Relaxed structures from a DFT study of these cases:
- atomic O on the Si-terminated Mo3Si(110) surface; 1.5 O atoms/nm²
- subsurface interstitial O under the Si-terminated Mo3Si(110) surface; 1.5 O atoms/nm²
- inward diffusion of O at the Si-terminated Mo3Si(110) surface; 1.5 O atoms/nm²
- outward diffusion of O at the Si-terminated Mo3Si(110) surface; 1.5 O atoms/nm²
- the transition state for diffusion of O into the Si-terminated Mo3Si(110) surface; 1.5 O atoms/nm²

They can include metastable forms, forms that only their symmetry keeps from distorting, and reference structures, such as a clean host or a free molecule. Many lattices were held, and may come from another functional. Learned potentials proposed many of the starting structures, and made any amorphous part.

A slab (36 Mo, 1 O and 16 Si atoms), relaxed in rev-vdW-DF2 with the first 16 atoms held:
53
Lattice="8.4742 0 0 -2.8247 7.9895 0 0 0 23.9" pbc="T T F"
Si 0 0 5.5
Si 4.237 0 5.5
Si -1.412 3.995 5.5
Si 2.825 3.995 5.5
Mo 6.356 1.498 6.365
Mo 0.706 2.497 6.365
Mo 0.706 5.493 6.365
Mo 3.531 6.491 6.365
Mo 2.119 0 7.23
Mo 3.531 1.997 7.23
Mo 4.943 3.995 7.23
Mo -2.119 5.992 7.23
Mo 7.768 0.499 8.095
Mo -0.706 3.495 8.095
Mo 2.119 4.494 8.095
Mo 2.119 7.49 8.095
Si 1.408 2 8.927
Si 5.652 1.995 8.932
Si 0.003 5.99 8.931
Si 4.234 5.992 8.935
Mo 3.508 0.512 9.826
Mo 3.548 3.481 9.832
Mo 6.334 4.508 9.829
Mo -2.101 7.475 9.831
Mo 6.358 0.002 10.665
Mo -0.705 2.001 10.665
Mo 0.707 3.997 10.666
Mo 2.122 5.991 10.673
Mo 2.113 1.503 11.545
Mo 4.952 2.493 11.544
Mo 4.936 5.485 11.562
Mo -0.702 6.485 11.551
Si 8.464 0.005 12.411
Si 2.842 3.992 12.43
Si 7.042 3.986 12.423
Si 1.421 7.989 12.398
Mo 6.433 1.456 13.267
Mo 0.635 2.561 13.27
Mo 0.778 5.438 13.257
Mo 3.452 6.543 13.296
Mo 3.535 1.971 14.083
Mo -2.104 5.99 14.078
Mo -0.699 7.98 14.098
Mo 4.933 4.001 14.222
Mo 7.866 0.491 15.097
Mo -0.743 3.546 15.082
Mo 2.181 4.392 15.073
Mo 2.032 7.55 15.068
Si 1.383 2.015 15.649
Si 0.064 5.94 15.648
Si 5.741 1.923 15.654
Si 4.185 6.227 15.716
O 3.992 4.599 16.152

A slab (36 Mo, 1 O and 16 Si atoms), relaxed in rev-vdW-DF2 with the first 16 atoms held:
53
Lattice="8.4742 0 0 -2.8247 7.9895 0 0 0 23.9" pbc="T T F"
Si 0 0 5.5
Si 4.237 0 5.5
Si -1.412 3.995 5.5
Si 2.825 3.995 5.5
Mo 6.356 1.498 6.365
Mo 0.706 2.497 6.365
Mo 0.706 5.493 6.365
Mo 3.531 6.491 6.365
Mo 2.119 0 7.23
Mo 3.531 1.997 7.23
Mo 4.943 3.995 7.23
Mo -2.119 5.992 7.23
Mo 7.768 0.499 8.095
Mo -0.706 3.495 8.095
Mo 2.119 4.494 8.095
Mo 2.119 7.49 8.095
Si 1.405 2.002 8.931
Si 5.655 1.994 8.935
Si 0.007 5.988 8.931
Si 4.232 5.995 8.935
Mo 3.511 0.511 9.821
Mo 3.558 3.478 9.827
Mo 6.329 4.511 9.827
Mo -2.098 7.478 9.821
Mo 6.356 0 10.677
Mo -0.707 2.001 10.675
Mo 0.706 3.995 10.657
Mo 2.12 5.989 10.676
Mo 2.11 1.513 11.541
Mo -0.698 6.476 11.541
Mo 4.964 2.474 11.558
Mo 4.922 5.516 11.559
Si 4.24 0.001 12.382
Si 2.822 4.027 12.39
Si 7.065 3.963 12.39
Si 5.646 7.988 12.383
Mo 0.644 2.575 13.279
Mo 0.768 5.413 13.28
Mo 6.499 1.429 13.373
Mo 3.387 6.562 13.375
Mo 2.12 -0.001 14.021
Mo 4.943 3.995 14.013
Mo 3.504 2.033 14.062
Mo -2.092 5.956 14.062
O 6.353 0.004 14.867
Mo 8.287 0.398 15.106
Mo -0.825 3.507 15.081
Mo 2.238 4.48 15.08
Mo 1.596 7.587 15.109
Si 1.449 2.138 15.713
Si 5.485 2.214 15.747
Si -0.039 5.847 15.714
Si 4.4 5.776 15.747

A slab (36 Mo, 1 O and 16 Si atoms), relaxed in rev-vdW-DF2 with the first 16 atoms held:
53
Lattice="8.4742 0 0 -2.8247 7.9895 0 0 0 23.9" pbc="T T F"
Si 0 0 5.5
Si 4.237 0 5.5
Si -1.412 3.995 5.5
Si 2.825 3.995 5.5
Mo 6.356 1.498 6.365
Mo 0.706 2.497 6.365
Mo 0.706 5.493 6.365
Mo 3.531 6.491 6.365
Mo 2.119 0 7.23
Mo 3.531 1.997 7.23
Mo 4.943 3.995 7.23
Mo -2.119 5.992 7.23
Mo 7.768 0.499 8.095
Mo -0.706 3.495 8.095
Mo 2.119 4.494 8.095
Mo 2.119 7.49 8.095
Si 1.411 2.005 8.931
Si 5.646 2 8.938
Si 0.02 5.979 8.929
Si 4.23 5.988 8.942
Mo 3.512 0.516 9.837
Mo 3.55 3.481 9.837
Mo 6.335 4.504 9.836
Mo -2.066 7.457 9.766
Mo 6.342 0.007 10.673
Mo -0.703 2.007 10.654
Mo 0.714 3.998 10.682
Mo 2.112 5.998 10.675
Mo 2.13 1.528 11.551
Mo 4.957 2.487 11.593
Mo 4.919 5.462 11.587
Mo -0.697 6.486 11.563
Si 5.634 7.824 12.141
Si 4.237 0.028 12.435
Si 2.833 4.021 12.441
Si 7.058 3.998 12.417
Mo 6.439 1.457 13.34
Mo 0.688 2.658 13.282
Mo 0.767 5.479 13.302
Mo 3.407 6.55 13.332
O -0.051 0.733 13.618
Mo 3.481 1.99 14.161
Mo 4.919 3.978 14.158
Mo 6.344 5.956 14.18
Mo -0.727 7.964 14.176
Mo -0.816 3.566 15.103
Mo 2.151 4.451 15.119
Mo 1.969 7.559 15.096
Mo 7.701 0.385 15.468
Si 5.676 1.943 15.703
Si 0.02 5.942 15.687
Si 4.134 6.002 15.713
Si 1.29 2.077 15.765

A slab (36 Mo, 1 O and 16 Si atoms), relaxed in rev-vdW-DF2 with the first 16 atoms held:
53
Lattice="8.4742 0 0 -2.8247 7.9895 0 0 0 23.9" pbc="T T F"
Si 0 0 5.5
Si 4.237 0 5.5
Si -1.412 3.995 5.5
Si 2.825 3.995 5.5
Mo 6.356 1.498 6.365
Mo 0.706 2.497 6.365
Mo 0.706 5.493 6.365
Mo 3.531 6.491 6.365
Mo 2.119 0 7.23
Mo 3.531 1.997 7.23
Mo 4.943 3.995 7.23
Mo -2.119 5.992 7.23
Mo 7.768 0.499 8.095
Mo -0.706 3.495 8.095
Mo 2.119 4.494 8.095
Mo 2.119 7.49 8.095
Si 1.414 1.995 8.933
Si 5.643 2.002 8.928
Si 0.012 5.983 8.938
Si 4.239 5.992 8.933
Mo 3.511 0.512 9.839
Mo 3.555 3.479 9.836
Mo 6.337 4.509 9.839
Mo -2.074 7.459 9.8
Mo 6.334 0.005 10.653
Mo 7.756 2.016 10.653
Mo 0.72 3.987 10.671
Mo 2.131 5.982 10.671
Mo 2.108 1.505 11.567
Mo 4.956 2.487 11.573
Mo 4.934 5.501 11.567
Mo -0.674 6.469 11.556
Si 8.451 0.017 12.186
Si -1.402 3.987 12.421
Si 2.839 3.985 12.418
Si 1.423 7.982 12.421
Mo 6.42 1.453 13.321
Mo 0.634 2.592 13.303
Mo 0.83 5.405 13.297
Mo 3.417 6.528 13.303
O -2.535 7.785 13.878
Mo 3.538 1.995 14.133
Mo 4.948 3.989 14.133
Mo -2.013 5.829 14.164
Mo -0.517 7.945 14.164
Mo -0.781 3.495 15.153
Mo 2.195 4.44 15.159
Mo 2.094 7.562 15.153
Mo 7.656 0.579 15.361
Si 5.612 2.024 15.726
Si 1.378 2.052 15.704
Si 0.111 5.914 15.703
Si 4.175 6.007 15.704

A slab (36 Mo, 1 O and 16 Si atoms), relaxed in rev-vdW-DF2 with the first 16 atoms held:
53
Lattice="8.4742 0 0 -2.8247 7.9895 0 0 0 23.9" pbc="T T F"
Si 0 0 5.5
Si 4.237 0 5.5
Si -1.412 3.995 5.5
Si 2.825 3.995 5.5
Mo 6.356 1.498 6.365
Mo 0.706 2.497 6.365
Mo 0.706 5.493 6.365
Mo 3.531 6.491 6.365
Mo 2.119 0 7.23
Mo 3.531 1.997 7.23
Mo 4.943 3.995 7.23
Mo -2.119 5.992 7.23
Mo 7.768 0.499 8.095
Mo -0.706 3.495 8.095
Mo 2.119 4.494 8.095
Mo 2.119 7.49 8.095
Si 1.415 1.987 8.941
Si 5.655 1.994 8.931
Si 0.004 5.991 8.901
Si 4.246 5.992 8.939
Mo 3.504 0.497 9.847
Mo 3.549 3.482 9.826
Mo 6.35 4.521 9.843
Mo -2.1 7.477 9.826
Mo 6.347 -0.001 10.675
Mo -0.706 2.008 10.678
Mo 0.729 3.977 10.653
Mo 2.139 5.981 10.656
Mo 4.955 2.498 11.548
Mo -0.622 6.412 11.459
Mo 2.1 1.489 11.596
Mo 4.941 5.518 11.584
Si 8.421 0.043 12.398
Si 4.274 0.078 12.412
Si 2.895 3.948 12.372
Si 7.008 3.957 12.422
Mo 6.409 1.471 13.329
Mo 0.6 2.592 13.334
Mo 0.948 5.308 13.281
Mo 3.409 6.565 13.321
O -0.606 6.494 13.452
Mo 3.456 2.033 14.171
Mo 4.878 4.038 14.169
Mo 1.84 0.249 14.322
Mo 6.066 6.151 14.261
Mo -0.84 3.611 15.119
Mo 1.983 7.577 15.11
Mo 7.695 0.55 15.23
Mo 2.142 4.486 15.246
Si 5.605 2.029 15.694
Si 1.225 2.202 15.801
Si 0.058 5.954 15.767
Si 4.025 6.097 15.766

A slab (36 Mo, 1 O and 16 Si atoms), relaxed in rev-vdW-DF2 with the first 16 atoms held:
53
Lattice="8.4742 0 0 -2.8247 7.9895 0 0 0 23.9" pbc="T T F"
Si 0 0 5.5
Si 4.237 0 5.5
Si -1.412 3.995 5.5
Si 2.825 3.995 5.5
Mo 6.356 1.498 6.365
Mo 0.706 2.497 6.365
Mo 0.706 5.493 6.365
Mo 3.531 6.491 6.365
Mo 2.119 0 7.23
Mo 3.531 1.997 7.23
Mo 4.943 3.995 7.23
Mo -2.119 5.992 7.23
Mo 7.768 0.499 8.095
Mo -0.706 3.495 8.095
Mo 2.119 4.494 8.095
Mo 2.119 7.49 8.095
Si 1.43 1.981 8.917
Si 5.652 1.988 8.942
Si 0 5.997 8.925
Si 4.224 5.991 8.952
Mo 3.551 3.479 9.843
Mo 6.305 4.507 9.8
Mo -2.113 7.497 9.832
Mo 3.513 0.515 9.851
Mo 0.768 3.917 10.591
Mo -0.691 1.968 10.664
Mo 2.139 5.991 10.679
Mo 3.531 7.982 10.69
Mo -0.695 6.609 11.531
Mo 2.115 1.517 11.588
Mo 4.914 2.447 11.572
Mo 4.953 5.486 11.595
O -0.372 4.68 12.087
Si 2.855 3.992 12.467
Si -2.82 7.978 12.457
Si 1.401 7.956 12.458
Si 6.764 3.796 12.653
Mo 6.426 1.375 13.337
Mo 0.656 2.506 13.348
Mo 3.462 6.548 13.344
Mo 0.906 5.471 13.44
Mo 2.117 0.002 14.184
Mo 3.536 1.98 14.159
Mo 6.332 6.031 14.221
Mo 4.879 4.007 14.26
Mo 7.836 0.464 15.173
Mo -0.766 3.542 15.153
Mo 2.21 4.435 15.224
Mo 2.063 7.536 15.183
Si 5.713 1.95 15.716
Si 1.357 2.033 15.723
Si 4.165 6.07 15.749
Si 0.046 5.958 15.758

A slab (36 Mo, 1 O and 16 Si atoms), relaxed in rev-vdW-DF2 with the first 16 atoms held:
53
Lattice="8.4742 0 0 -2.8247 7.9895 0 0 0 23.9" pbc="T T F"
Si 0 0 5.5
Si 4.237 0 5.5
Si -1.412 3.995 5.5
Si 2.825 3.995 5.5
Mo 6.356 1.498 6.365
Mo 0.706 2.497 6.365
Mo 0.706 5.493 6.365
Mo 3.531 6.491 6.365
Mo 2.119 0 7.23
Mo 3.531 1.997 7.23
Mo 4.943 3.995 7.23
Mo -2.119 5.992 7.23
Mo 7.768 0.499 8.095
Mo -0.706 3.495 8.095
Mo 2.119 4.494 8.095
Mo 2.119 7.49 8.095
Si 1.424 1.99 8.923
Si 5.66 1.985 8.942
Si 0.015 6.008 8.903
Si 4.236 6.002 8.941
Mo 3.512 0.519 9.848
Mo 3.596 3.481 9.814
Mo 6.278 4.541 9.809
Mo -2.094 7.517 9.848
Mo 0.848 3.908 10.614
Mo 6.346 0 10.678
Mo -0.675 1.941 10.666
Mo 2.118 5.984 10.665
O -0.909 4.523 11.471
Mo 2.124 1.532 11.578
Mo 4.92 2.486 11.583
Mo 4.869 5.525 11.57
Mo -0.704 6.587 11.581
Si 1.397 7.967 12.432
Si 8.471 0.001 12.465
Si 2.826 3.982 12.451
Si 6.842 3.804 12.827
Mo 6.407 1.379 13.317
Mo 0.636 2.522 13.323
Mo 0.816 5.429 13.341
Mo 3.427 6.545 13.325
Mo -0.71 7.973 14.147
Mo 3.512 1.969 14.16
Mo 4.831 4.011 14.243
Mo 6.317 6.007 14.193
Mo 7.819 0.455 15.149
Mo 2.164 4.453 15.147
Mo -0.753 3.531 15.174
Mo 2.017 7.527 15.153
Si 5.699 1.944 15.7
Si 1.349 2.032 15.695
Si 0.025 5.947 15.709
Si 4.135 6.076 15.729

A slab (36 Mo, 1 O and 16 Si atoms), relaxed in rev-vdW-DF2 with the first 16 atoms held:
53
Lattice="8.4742 0 0 -2.8247 7.9895 0 0 0 23.9" pbc="T T F"
Si 0 0 5.5
Si 4.237 0 5.5
Si -1.412 3.995 5.5
Si 2.825 3.995 5.5
Mo 6.356 1.498 6.365
Mo 0.706 2.497 6.365
Mo 0.706 5.493 6.365
Mo 3.531 6.491 6.365
Mo 2.119 0 7.23
Mo 3.531 1.997 7.23
Mo 4.943 3.995 7.23
Mo -2.119 5.992 7.23
Mo 7.768 0.499 8.095
Mo -0.706 3.495 8.095
Mo 2.119 4.494 8.095
Mo 2.119 7.49 8.095
Si 4.259 5.976 8.842
Si 1.41 1.999 8.942
Si 5.646 2.048 8.906
Si -0.048 5.979 8.907
Mo 3.482 0.534 9.806
Mo 3.574 3.496 9.882
Mo 6.368 4.485 9.871
Mo -2.105 7.45 9.882
Mo 6.248 0.137 10.569
Mo 1.955 6.048 10.57
Mo -0.651 1.972 10.71
Mo 0.749 3.952 10.71
O 3.665 6.399 11.47
Mo 2.177 1.457 11.601
Mo 5.011 2.45 11.599
Mo -0.64 6.443 11.599
Mo 5.217 5.298 11.812
Si -1.241 3.874 12.54
Si 2.889 3.878 12.521
Si -2.692 7.968 12.522
Si 1.453 7.961 12.526
Mo 6.514 1.36 13.337
Mo 0.888 5.388 13.338
Mo 0.727 2.482 13.378
Mo 3.56 6.467 13.507
Mo 3.63 1.937 14.213
Mo -0.617 7.915 14.213
Mo 5.061 3.915 14.266
Mo -2.004 5.907 14.265
Mo 7.933 0.371 15.176
Mo -0.673 3.472 15.193
Mo 2.295 4.382 15.177
Mo 2.138 7.477 15.247
Si 5.832 1.869 15.733
Si 0.182 5.864 15.734
Si 1.459 1.964 15.752
Si 4.296 5.951 15.839

A slab (36 Mo, 1 O and 16 Si atoms), relaxed in rev-vdW-DF2 with the first 16 atoms held:
53
Lattice="8.4742 0 0 -2.8247 7.9895 0 0 0 23.9" pbc="T T F"
Si 0 0 5.5
Si 4.237 0 5.5
Si -1.412 3.995 5.5
Si 2.825 3.995 5.5
Mo 6.356 1.498 6.365
Mo 0.706 2.497 6.365
Mo 0.706 5.493 6.365
Mo 3.531 6.491 6.365
Mo 2.119 0 7.23
Mo 3.531 1.997 7.23
Mo 4.943 3.995 7.23
Mo -2.119 5.992 7.23
Mo 7.768 0.499 8.095
Mo -0.706 3.495 8.095
Mo 2.119 4.494 8.095
Mo 2.119 7.49 8.095
Si 1.412 1.997 8.93
Si 5.651 1.997 8.93
Si 0.001 5.99 8.929
Si 4.238 5.993 8.931
Mo 3.511 0.509 9.835
Mo 3.552 3.484 9.834
Mo 6.341 4.505 9.84
Mo -2.103 7.476 9.837
Mo 6.356 0.005 10.666
Mo -0.704 1.998 10.672
Mo 0.71 3.994 10.661
Mo 2.123 5.994 10.667
Mo 2.112 1.505 11.547
Mo -0.701 6.487 11.547
Mo 4.951 2.492 11.551
Mo 4.944 5.498 11.552
Si 0.004 0.003 12.427
Si -1.408 3.989 12.434
Si 2.829 4.009 12.411
Si 1.407 7.985 12.415
Mo 6.438 1.44 13.287
Mo 0.638 2.555 13.275
Mo 0.775 5.427 13.259
Mo 3.465 6.558 13.269
Mo 3.505 1.993 14.079
Mo 4.93 3.984 14.124
Mo 6.336 5.976 14.136
Mo -0.725 7.968 14.107
Mo 7.827 0.514 15.136
Mo -0.806 3.476 15.117
Mo 2.161 4.441 15.072
Mo 2.012 7.497 15.059
Si 1.433 2.026 15.644
Si 5.539 1.891 15.664
Si 0.025 5.895 15.653
Si 4.155 6.043 15.656
O 6.981 2.067 16.563

A slab (36 Mo, 1 O and 16 Si atoms), relaxed in rev-vdW-DF2 with the first 16 atoms held:
53
Lattice="8.4742 0 0 -2.8247 7.9895 0 0 0 23.9" pbc="T T F"
Si 0 0 5.5
Si 4.237 0 5.5
Si -1.412 3.995 5.5
Si 2.825 3.995 5.5
Mo 6.356 1.498 6.365
Mo 0.706 2.497 6.365
Mo 0.706 5.493 6.365
Mo 3.531 6.491 6.365
Mo 2.119 0 7.23
Mo 3.531 1.997 7.23
Mo 4.943 3.995 7.23
Mo -2.119 5.992 7.23
Mo 7.768 0.499 8.095
Mo -0.706 3.495 8.095
Mo 2.119 4.494 8.095
Mo 2.119 7.49 8.095
Si -0.005 5.976 8.924
Si 4.239 5.995 8.95
Si 1.391 2 8.96
Si 5.655 2.008 8.952
Mo 3.494 0.584 9.678
Mo 3.531 3.503 9.851
Mo 6.325 4.499 9.854
Mo -2.132 7.456 9.854
Mo 7.755 1.987 10.698
Mo 0.677 3.995 10.69
Mo 2.146 5.938 10.688
Mo 3.528 7.967 10.697
Mo 2.024 1.539 11.59
Mo 4.933 2.522 11.587
Mo 4.91 5.476 11.59
Mo -0.794 6.366 11.626
O 0.497 7.915 11.574
Si 7.022 3.947 12.469
Si 2.806 3.963 12.471
Si 5.619 7.968 12.49
Si 4.431 0.052 12.84
Mo 6.443 1.455 13.337
Mo 0.597 2.543 13.348
Mo 3.465 6.482 13.349
Mo 0.748 5.382 13.354
Mo 3.481 1.996 14.213
Mo 4.93 3.972 14.198
Mo 6.336 5.957 14.187
Mo -0.773 7.975 14.283
Mo 7.817 0.42 15.159
Mo -0.803 3.529 15.184
Mo 2.163 4.433 15.152
Mo 2.069 7.487 15.252
Si 5.689 1.928 15.726
Si 1.309 2.04 15.746
Si 0.045 5.93 15.743
Si 4.173 5.996 15.74

A slab (36 Mo, 1 O and 16 Si atoms), relaxed in rev-vdW-DF2 with the first 16 atoms held:
53
Lattice="8.4742 0 0 -2.8247 7.9895 0 0 0 23.9" pbc="T T F"
Si 0 0 5.5
Si 4.237 0 5.5
Si -1.412 3.995 5.5
Si 2.825 3.995 5.5
Mo 6.356 1.498 6.365
Mo 0.706 2.497 6.365
Mo 0.706 5.493 6.365
Mo 3.531 6.491 6.365
Mo 2.119 0 7.23
Mo 3.531 1.997 7.23
Mo 4.943 3.995 7.23
Mo -2.119 5.992 7.23
Mo 7.768 0.499 8.095
Mo -0.706 3.495 8.095
Mo 2.119 4.494 8.095
Mo 2.119 7.49 8.095
Si 1.394 2.004 8.915
Si 5.655 2 8.933
Si -0.001 5.994 8.934
Si 4.238 5.978 8.928
Mo 3.509 0.531 9.811
Mo 3.534 3.486 9.833
Mo 6.334 4.504 9.839
Mo -2.099 7.465 9.849
Mo 3.591 7.978 10.624
Mo -0.696 2.011 10.677
Mo 0.681 4.028 10.682
Mo 2.121 5.994 10.682
Mo 2.057 1.566 11.478
Mo 4.954 2.496 11.542
Mo 4.937 5.491 11.572
Mo -0.721 6.466 11.575
Si 1.687 7.972 12.329
Si 2.823 3.991 12.42
Si 7.051 3.987 12.444
Si 5.609 7.964 12.486
O 2.881 0.224 12.825
Mo 6.412 1.422 13.309
Mo 0.599 2.521 13.332
Mo 3.435 6.503 13.343
Mo 0.758 5.36 13.353
Mo 3.46 1.974 14.149
Mo 4.902 3.942 14.142
Mo 6.334 5.962 14.187
Mo -0.827 7.902 14.637
Mo -0.828 3.483 15.138
Mo 2.167 4.394 15.137
Mo 7.765 0.417 15.168
Mo 2.081 7.472 15.201
Si 5.62 1.917 15.681
Si 4.17 5.982 15.719
Si 1.29 2.053 15.776
Si 0.072 5.835 15.796
